Relaxed surfaces of Cs3W2Si2N8 (P-4m2)

Miller indices refer to the conventional cell with roughly a = 5.8 Å, c = 8.3 Å. A slab's termination, or an adsorbate's site, needn't be the most stable one. Unless it was free, the lattice is the bulk crystal's, which may come from another functional.

A (101) slab (18 Cs, 48 N, 12 Si and 12 W atoms, net moment 5.6 μB), relaxed in r2SCAN with the first 34 atoms held:
90
Lattice="10.1237 0 0 0 11.6288 0 0 0 30.6593" pbc="T T F"
Cs 3.231 0 12.687
Cs 3.231 5.814 12.687
Cs 8.667 2.907 12.95
Cs 8.667 8.722 12.95
Si 0.053 0 14.008
Si 5.115 2.907 14.008
Si 0.053 5.814 14.008
Si 5.115 8.722 14.008
N 8.551 0 14.565
N 0.88 1.39 14.589
N 5.924 1.496 14.576
N 3.495 2.907 14.596
N 5.924 4.318 14.576
N 0.88 4.425 14.589
N 8.551 5.814 14.565
N 0.88 7.204 14.589
N 5.924 7.311 14.576
N 3.495 8.722 14.596
N 5.924 10.132 14.576
N 0.88 10.239 14.589
W 6.824 0 15.208
W 1.736 2.907 15.189
W 6.824 5.814 15.208
W 1.736 8.722 15.189
Cs 3.445 0 16.388
Cs 3.445 5.814 16.388
N 1.776 2.907 17.046
N 1.776 8.722 17.046
N 6.808 0 17.05
N 6.808 5.814 17.05
Cs 10.016 0 17.447
Cs 10.016 5.814 17.447
Cs 5.328 2.907 17.71
Cs 5.328 8.722 17.71
Cs 1.665 8.722 8.241
Si 3.394 0.011 9.62
Si 3.394 5.803 9.62
Si 8.463 2.907 9.724
N 1.758 5.863 9.677
N 4.197 7.235 9.716
Si 8.449 8.722 9.74
N 4.197 10.208 9.716
N 1.758 11.58 9.677
N 4.24 1.386 9.808
N 9.261 1.484 9.843
N 9.261 4.331 9.843
N 4.24 4.428 9.808
N 9.29 7.316 9.795
N 9.29 10.127 9.795
N 6.831 2.907 9.873
N 6.822 8.722 9.89
W 0.061 0.004 10.422
W 5.067 2.907 10.439
W 0.061 5.811 10.422
W 5.045 8.722 10.419
Cs 6.785 0.002 11.45
Cs 6.785 5.812 11.45
N 0.073 5.822 12.243
N 5.046 8.722 12.238
N 0.073 11.621 12.243
N 5.079 2.907 12.254
Si 1.785 2.907 18.741
Si 6.835 0.016 18.761
Si 6.835 5.799 18.761
Si 1.764 8.722 18.765
N 5.233 0.004 19.339
N 2.583 1.523 19.335
N 2.583 4.292 19.335
N 5.233 5.811 19.339
N 7.642 7.18 19.349
N 7.642 10.263 19.349
N 7.662 1.377 19.395
N 0.193 2.907 19.383
N 7.662 4.437 19.395
N 2.548 7.321 19.353
N 0.16 8.722 19.374
N 2.548 10.123 19.353
W 3.479 0.008 19.945
W 3.479 5.806 19.945
W 8.494 8.722 19.92
W 8.552 2.907 19.972
Cs 0.283 6.142 21.547
Cs 0.283 11.301 21.547
N 3.466 0.11 21.744
N 3.466 5.705 21.744
N 8.472 8.722 21.733
N 8.653 2.907 21.79
Cs 2.389 2.907 22.218
Cs 6.508 5.977 22.192
Cs 6.508 11.466 22.192

A (101) slab (9 Cs, 24 N, 6 Si and 6 W atoms, net moment 3 μB), relaxed in r2SCAN with the first 17 atoms held:
45
Lattice="5.8144 0 0 0 10.1237 0 0 0 30.3968" pbc="T T F"
Cs 0 3.231 12.687
Cs 2.907 8.667 12.95
Si 0 0.053 14.008
Si 2.907 5.115 14.008
N 1.39 0.88 14.589
N 4.425 0.88 14.589
N 2.907 3.495 14.596
N 1.496 5.924 14.576
N 4.318 5.924 14.576
N 0 8.551 14.565
W 2.907 1.736 15.189
W 0 6.824 15.208
Cs 0 3.445 16.388
N 2.907 1.776 17.046
N 0 6.808 17.05
Cs 0 10.016 17.447
Cs 2.907 5.328 17.71
Cs 2.907 1.701 8.293
N 0 1.769 9.613
Si 0 3.412 9.64
N 1.421 4.208 9.714
N 4.394 4.208 9.714
Si 2.907 8.469 9.731
N 1.505 9.318 9.741
N 4.31 9.318 9.741
N 2.907 6.847 9.873
W 0 0.064 10.391
W 2.907 5.075 10.414
Cs 0 6.792 11.601
N 0 0.065 12.194
N 2.907 5.066 12.211
Si 2.907 1.767 18.761
Si 0 6.835 18.762
N 1.51 2.565 19.333
N 4.304 2.565 19.333
N 0 5.232 19.326
N 2.907 0.173 19.388
N 1.373 7.652 19.365
N 4.441 7.652 19.365
W 0 3.475 19.92
W 2.907 8.52 19.945
Cs 0 0.348 21.669
N 0 3.468 21.732
N 2.907 8.501 21.764
Cs 0 6.489 22.232

A (100) slab (6 Cs, 16 N, 4 Si and 4 W atoms, net moment 1.9 μB), relaxed in r2SCAN with the first 13 atoms held:
30
Lattice="5.8144 0 0 0 8.2875 0 0 0 28.1155" pbc="T T F"
Si 2.907 0 12.594
N 1.496 0.988 12.594
N 4.318 0.988 12.594
W 0 2.088 12.594
Cs 0 5.987 12.594
N 2.907 7.299 14.004
N 0 3.133 14.111
Cs 0 0 15.501
Cs 2.907 2.3 15.501
Si 0 4.144 15.501
N 1.39 5.155 15.501
N 4.425 5.155 15.501
W 2.907 6.2 15.501
Cs 0 6.938 7.375
N 2.907 7.384 8.321
N 1.397 5.095 9.485
N 4.417 5.095 9.485
W 2.907 6.226 9.677
Cs 2.907 2.026 9.797
Si 0 4.393 9.968
N 0 3.111 11.01
N 2.907 7.243 11.217
N 0 3.156 16.926
N 2.907 7.264 17.059
Si 2.907 0.274 18.077
W 0 2.1 18.418
N 1.479 0.949 18.486
N 4.335 0.949 18.486
Cs 0 6.07 18.741
N 0 3.307 19.771

A (201) slab (12 Cs, 32 N, 8 Si and 8 W atoms, net moment 3.9 μB), relaxed in r2SCAN with the first 25 atoms held:
60
Lattice="5.8144 0 0 0 17.5652 0 0 0 28.8181" pbc="T T F"
N 0 8.392 12.277
N 0 17.132 12.398
Si 2.907 4.933 12.672
Cs 0 13.716 12.672
N 1.496 5.866 13
N 4.318 5.866 13
W 0 6.904 13.364
Cs 2.907 15.887 13.434
N 2.907 3.534 13.677
N 2.907 12.288 13.757
Si 0 0.061 14.044
N 1.39 1.015 14.379
N 4.425 1.015 14.379
W 2.907 2.001 14.725
Cs 0 10.583 14.654
N 0 16.212 15.021
N 0 7.387 15.141
Cs 0 3.971 15.416
Si 2.907 12.754 15.416
N 1.496 13.686 15.743
N 4.318 13.686 15.743
W 0 14.724 16.107
Cs 2.907 6.142 16.177
N 2.907 11.354 16.42
N 2.907 2.543 16.501
Cs 0 5.425 7.189
N 2.907 5.561 8.353
N 1.373 3.052 8.696
N 4.441 3.052 8.696
Si 0 2.184 8.926
W 2.907 3.992 9.237
N 0 0.685 9.584
N 1.482 15.66 10.302
N 4.333 15.66 10.302
Si 2.907 14.868 10.396
W 0 16.72 10.627
Cs 2.907 7.766 10.695
N 2.907 4.444 11.023
N 2.907 13.32 10.991
N 1.414 10.754 11.598
N 4.401 10.754 11.598
Si 0 9.935 11.712
Cs 0 2.981 11.999
W 2.907 11.778 12
Si 0 7.855 16.799
N 1.377 8.785 17.166
N 4.437 8.785 17.166
Cs 0 0.791 17.514
W 2.907 9.8 17.453
N 0 6.418 17.782
Si 2.907 3.362 17.935
N 0 15.188 17.855
Cs 0 11.862 18.36
Cs 2.907 14.578 18.54
N 1.475 3.818 18.563
N 4.339 3.818 18.563
W 0 4.94 18.868
N 2.907 10.411 19.168
Cs 0 8.504 20.266
N 0 5.648 20.527
